Relaxed structures: Pm-3m TaIr3(100) on Fm-3m LaP(100)

5 cells of TaIr3(100) on 4 of LaP(100), with [02-1] along [011]; the film is strained by −1.5% and −1.5% in the plane and +1.2% along its normal. The learned potential PET-MAD placed the film on the substrate, for up to three pairs of terminations. DFT then relaxed up to 6 Å on each side of the interface, with the rest of the substrate held and the rest of the film rigid, and the same atoms of each slab alone.

The interface (45 Ir, 32 La, 32 P and 15 Ta atoms), relaxed in r2SCAN+rVV10:
124
Lattice="8.5556 0 0 0 8.5556 0 0 0 48" pbc="T T F"
P 4.277 0.009 7.452
P 8.554 0.009 7.452
La 2.141 2.151 7.503
La 6.419 2.151 7.503
P 4.277 4.287 7.452
P 8.554 4.287 7.452
La 2.141 6.429 7.503
La 6.419 6.429 7.503
La 0.003 0.008 10.446
La 4.281 0.008 10.446
P 2.133 2.144 10.414
P 6.411 2.144 10.414
La 0.003 4.286 10.446
La 4.281 4.286 10.446
P 2.133 6.421 10.414
P 6.411 6.421 10.414
P 0 0 13.426
P 4.278 0 13.426
La 2.139 2.139 13.426
La 6.417 2.139 13.426
P 0 4.278 13.426
P 4.278 4.278 13.426
La 2.139 6.417 13.426
La 6.417 6.417 13.426
La 0 0 16.451
La 4.278 0 16.451
P 2.139 2.139 16.451
P 6.417 2.139 16.451
La 0 4.278 16.451
La 4.278 4.278 16.451
P 2.139 6.417 16.451
P 6.417 6.417 16.451
P 0 0 19.476
P 4.278 0 19.476
La 2.139 2.139 19.476
La 6.417 2.139 19.476
P 0 4.278 19.476
P 4.278 4.278 19.476
La 2.139 6.417 19.476
La 6.417 6.417 19.476
La 0 0 22.501
La 4.278 0 22.501
P 2.139 2.139 22.501
P 6.417 2.139 22.501
La 0 4.278 22.501
La 4.278 4.278 22.501
P 2.139 6.417 22.501
P 6.417 6.417 22.501
La 2.138 2.128 25.494
La 6.41 2.134 25.494
P 0 4.273 25.458
P 4.277 4.273 25.478
La 2.145 6.411 25.494
La 6.417 6.418 25.494
P 0 8.551 25.478
P 4.277 8.551 25.516
La 4.278 4.267 28.4
La 8.554 4.266 28.364
La 0 8.546 28.4
La 4.276 8.544 28.479
P 2.124 2.129 28.758
P 6.417 2.141 28.758
P 2.136 6.39 28.758
P 6.431 6.404 28.759
Ir 6.049 0.847 30.832
Ir 3.414 1.757 30.833
Ir 0.879 2.57 30.826
Ir 6.862 3.382 30.826
Ir 1.69 5.143 30.826
Ir 7.673 5.954 30.826
Ir 5.138 6.767 30.832
Ir 2.503 7.678 30.833
Ir 4.275 4.262 31.035
Ir 8.554 8.54 31.036
Ta 4.276 8.54 32.656
Ir 1.759 0.831 32.799
Ta 7.697 1.729 32.753
Ir 5.122 2.501 32.799
Ta 2.531 3.406 32.753
Ir 8.554 4.262 32.773
Ta 6.021 5.119 32.753
Ir 3.43 6.023 32.799
Ta 0.855 6.795 32.753
Ir 6.793 7.694 32.798
Ir 4.276 4.262 34.743
Ir 8.554 8.54 34.743
Ir 5.992 0.832 34.777
Ir 3.428 1.699 34.777
Ir 0.848 2.551 34.769
Ir 6.843 3.412 34.769
Ir 1.709 5.112 34.769
Ir 7.704 5.972 34.768
Ir 5.124 6.824 34.777
Ir 2.561 7.691 34.777
Ir 1.709 0.838 36.733
Ta 7.698 1.696 36.692
Ir 5.131 2.55 36.733
Ta 2.565 3.407 36.692
Ir 8.553 4.261 36.733
Ta 5.987 5.119 36.692
Ir 3.42 5.972 36.733
Ta 0.854 6.83 36.692
Ir 6.842 7.683 36.733
Ta 4.276 8.541 36.692
Ir 5.988 0.84 38.705
Ir 3.422 1.694 38.706
Ir 0.854 2.551 38.705
Ir 6.844 3.405 38.706
Ir 4.277 4.262 38.705
Ir 1.71 5.116 38.706
Ir 7.699 5.973 38.705
Ir 5.133 6.827 38.706
Ir 2.566 7.684 38.705
Ir -0.001 8.538 38.706
Ir 1.709 0.838 40.618
Ta 7.702 1.696 40.634
Ir 5.131 2.549 40.618
Ta 2.568 3.408 40.634
Ir 8.554 4.26 40.618
Ta 5.99 5.119 40.634
Ir 3.42 5.971 40.618
Ta 0.857 6.83 40.634
Ir 6.843 7.682 40.618
Ta 4.279 8.541 40.634

The strained slab of Pm-3m TaIr3(100) alone (45 Ir and 15 Ta atoms), relaxed in r2SCAN+rVV10:
60
Lattice="8.5556 0 0 0 8.5556 0 0 0 23.04" pbc="T T F"
Ir 5.987 0.838 6.655
Ir 3.42 1.693 6.655
Ir 0.853 2.549 6.655
Ir 6.842 3.405 6.655
Ir 4.275 4.26 6.655
Ir 1.709 5.116 6.655
Ir 7.698 5.971 6.655
Ir 5.131 6.827 6.655
Ir 2.564 7.682 6.655
Ir 8.553 8.538 6.655
Ta 7.698 1.694 8.439
Ta 2.564 3.405 8.439
Ta 5.987 5.116 8.439
Ta 0.853 6.827 8.439
Ta 4.275 8.538 8.439
Ir 1.709 0.838 8.55
Ir 5.131 2.549 8.55
Ir 8.553 4.26 8.55
Ir 3.42 5.971 8.55
Ir 6.842 7.683 8.55
Ir 5.987 0.838 10.501
Ir 3.42 1.693 10.501
Ir 0.853 2.549 10.501
Ir 6.842 3.405 10.501
Ir 4.276 4.26 10.501
Ir 1.709 5.116 10.501
Ir 7.698 5.971 10.501
Ir 5.131 6.827 10.501
Ir 2.564 7.682 10.501
Ir 8.553 8.538 10.501
Ta 7.698 1.695 12.429
Ta 2.565 3.406 12.429
Ta 5.987 5.117 12.429
Ta 0.854 6.828 12.429
Ta 4.276 8.539 12.429
Ir 1.708 0.837 12.47
Ir 5.13 2.548 12.47
Ir 8.553 4.259 12.47
Ir 3.419 5.97 12.47
Ir 6.842 7.681 12.47
Ir 5.987 0.838 14.443
Ir 3.421 1.692 14.444
Ir 0.854 2.549 14.443
Ir 6.843 3.403 14.444
Ir 4.276 4.26 14.443
Ir 1.71 5.114 14.444
Ir 7.699 5.971 14.443
Ir 5.132 6.825 14.444
Ir 2.565 7.683 14.443
Ir 8.555 8.536 14.444
Ir 1.709 0.836 16.356
Ta 7.701 1.695 16.371
Ir 5.131 2.547 16.356
Ta 2.568 3.406 16.371
Ir 8.553 4.258 16.356
Ta 5.99 5.117 16.371
Ir 3.42 5.97 16.356
Ta 0.857 6.828 16.371
Ir 6.842 7.681 16.356
Ta 4.279 8.539 16.371

The interface (45 Ir, 32 La, 32 P and 15 Ta atoms), relaxed in r2SCAN+rVV10:
124
Lattice="8.5556 0 0 0 8.5556 0 0 0 48" pbc="T T F"
P 4.277 0.009 7.374
P 8.554 0.009 7.374
La 2.141 2.151 7.425
La 6.419 2.151 7.425
P 4.277 4.287 7.374
P 8.554 4.287 7.374
La 2.141 6.429 7.425
La 6.419 6.429 7.425
P 2.133 2.144 10.336
P 6.411 2.144 10.336
P 2.133 6.421 10.336
P 6.411 6.421 10.336
La 0.003 0.008 10.368
La 4.281 0.008 10.368
La 0.003 4.286 10.368
La 4.281 4.286 10.368
P 0 0 13.348
P 4.278 0 13.348
La 2.139 2.139 13.348
La 6.417 2.139 13.348
P 0 4.278 13.348
P 4.278 4.278 13.348
La 2.139 6.417 13.348
La 6.417 6.417 13.348
La 0 0 16.373
La 4.278 0 16.373
P 2.139 2.139 16.373
P 6.417 2.139 16.373
La 0 4.278 16.373
La 4.278 4.278 16.373
P 2.139 6.417 16.373
P 6.417 6.417 16.373
P 0 0 19.398
P 4.278 0 19.398
La 2.139 2.139 19.398
La 6.417 2.139 19.398
P 0 4.278 19.398
P 4.278 4.278 19.398
La 2.139 6.417 19.398
La 6.417 6.417 19.398
La 0 0 22.423
La 4.278 0 22.423
P 2.139 2.139 22.423
P 6.417 2.139 22.423
La 0 4.278 22.423
La 4.278 4.278 22.423
P 2.139 6.417 22.423
P 6.417 6.417 22.423
La 2.138 2.12 25.409
La 6.43 2.133 25.409
P 0 4.273 25.391
La 2.125 6.413 25.409
La 6.418 6.425 25.409
P 0 8.551 25.415
P 4.278 8.551 25.391
P 4.278 4.273 25.468
La 0 4.267 28.289
La 4.278 4.268 28.324
La 4.277 8.545 28.289
La 0 8.545 28.393
P 2.182 2.101 28.726
P 6.444 2.171 28.727
P 2.111 6.362 28.726
P 6.373 6.434 28.726
Ir 3.392 1.692 30.861
Ir 6.849 3.381 30.861
Ir 1.704 5.15 30.86
Ir 5.161 6.837 30.861
Ta 6.059 0.86 30.958
Ta 0.872 2.483 30.958
Ta 7.682 6.047 30.958
Ta 2.495 7.67 30.958
Ta 4.277 4.265 31.2
Ir 8.555 8.543 31.163
Ir 8.555 4.265 32.849
Ir 4.277 8.543 32.849
Ir 1.735 0.869 32.937
Ir 7.672 1.724 32.937
Ir 5.126 2.521 32.889
Ir 2.532 3.416 32.889
Ir 6.021 5.114 32.889
Ir 3.427 6.009 32.889
Ir 0.881 6.806 32.937
Ir 6.818 7.66 32.937
Ta 5.981 0.837 34.924
Ir 3.421 1.701 34.89
Ta 0.849 2.561 34.924
Ir 6.841 3.41 34.89
Ta 4.277 4.265 34.916
Ir 1.713 5.12 34.89
Ta 7.704 5.969 34.924
Ir 5.132 6.829 34.89
Ta 2.572 7.693 34.924
Ir 8.555 8.543 34.893
Ir 1.71 0.843 36.854
Ir 7.698 1.699 36.854
Ir 5.133 2.554 36.854
Ir 2.565 3.41 36.854
Ir -0.001 4.265 36.854
Ir 5.987 5.121 36.854
Ir 3.421 5.976 36.854
Ir 0.854 6.832 36.854
Ir 6.844 7.687 36.854
Ir 4.276 8.543 36.854
Ir 3.421 1.697 38.842
Ir 6.843 3.408 38.842
Ir 1.71 5.119 38.842
Ir 5.132 6.83 38.842
Ir 8.554 8.542 38.842
Ta 5.988 0.843 38.874
Ta 0.854 2.554 38.874
Ta 4.277 4.265 38.874
Ta 7.699 5.976 38.874
Ta 2.565 7.687 38.874
Ir 1.712 0.841 40.699
Ir 7.701 1.697 40.699
Ir 5.135 2.553 40.699
Ir 2.568 3.409 40.699
Ir 0.001 4.264 40.699
Ir 5.99 5.12 40.699
Ir 3.423 5.975 40.699
Ir 0.857 6.831 40.699
Ir 6.846 7.686 40.699
Ir 4.279 8.542 40.699

The strained slab of Pm-3m TaIr3(100) alone (45 Ir and 15 Ta atoms), relaxed in r2SCAN+rVV10:
60
Lattice="8.5556 0 0 0 8.5556 0 0 0 23.04" pbc="T T F"
Ta 5.987 0.844 6.639
Ta 0.854 2.555 6.639
Ta 4.276 4.266 6.639
Ta 7.699 5.977 6.639
Ta 2.565 7.688 6.639
Ir 3.42 1.698 6.68
Ir 6.843 3.41 6.68
Ir 1.709 5.121 6.68
Ir 5.131 6.832 6.68
Ir 8.554 8.543 6.68
Ir 1.709 0.843 8.588
Ir 7.698 1.699 8.587
Ir 5.131 2.554 8.587
Ir 2.565 3.41 8.587
Ir 8.554 4.266 8.587
Ir 5.987 5.121 8.587
Ir 3.42 5.977 8.587
Ir 0.854 6.832 8.587
Ir 6.843 7.688 8.587
Ir 4.276 8.543 8.587
Ta 5.987 0.843 10.578
Ir 3.42 1.699 10.562
Ta 0.854 2.554 10.578
Ir 6.843 3.41 10.562
Ta 4.276 4.266 10.578
Ir 1.709 5.121 10.562
Ta 7.698 5.977 10.578
Ir 5.131 6.832 10.562
Ta 2.565 7.688 10.578
Ir 8.554 8.543 10.562
Ir 1.71 0.843 12.523
Ir 7.698 1.699 12.522
Ir 5.132 2.554 12.523
Ir 2.564 3.41 12.522
Ir 8.554 4.265 12.523
Ir 5.987 5.122 12.522
Ir 3.421 5.976 12.523
Ir 0.853 6.833 12.522
Ir 6.843 7.688 12.523
Ir 4.275 8.544 12.522
Ta 5.987 0.843 14.543
Ir 3.42 1.698 14.51
Ta 0.854 2.554 14.543
Ir 6.842 3.409 14.51
Ta 4.276 4.265 14.543
Ir 1.709 5.12 14.51
Ta 7.698 5.976 14.543
Ir 5.131 6.831 14.51
Ta 2.565 7.687 14.543
Ir 8.553 8.542 14.51
Ir 1.712 0.842 16.368
Ir 7.7 1.698 16.367
Ir 5.134 2.553 16.368
Ir 2.567 3.409 16.367
Ir 0.001 4.264 16.368
Ir 5.989 5.12 16.367
Ir 3.423 5.975 16.368
Ir 0.856 6.831 16.367
Ir 6.845 7.686 16.368
Ir 4.278 8.542 16.367
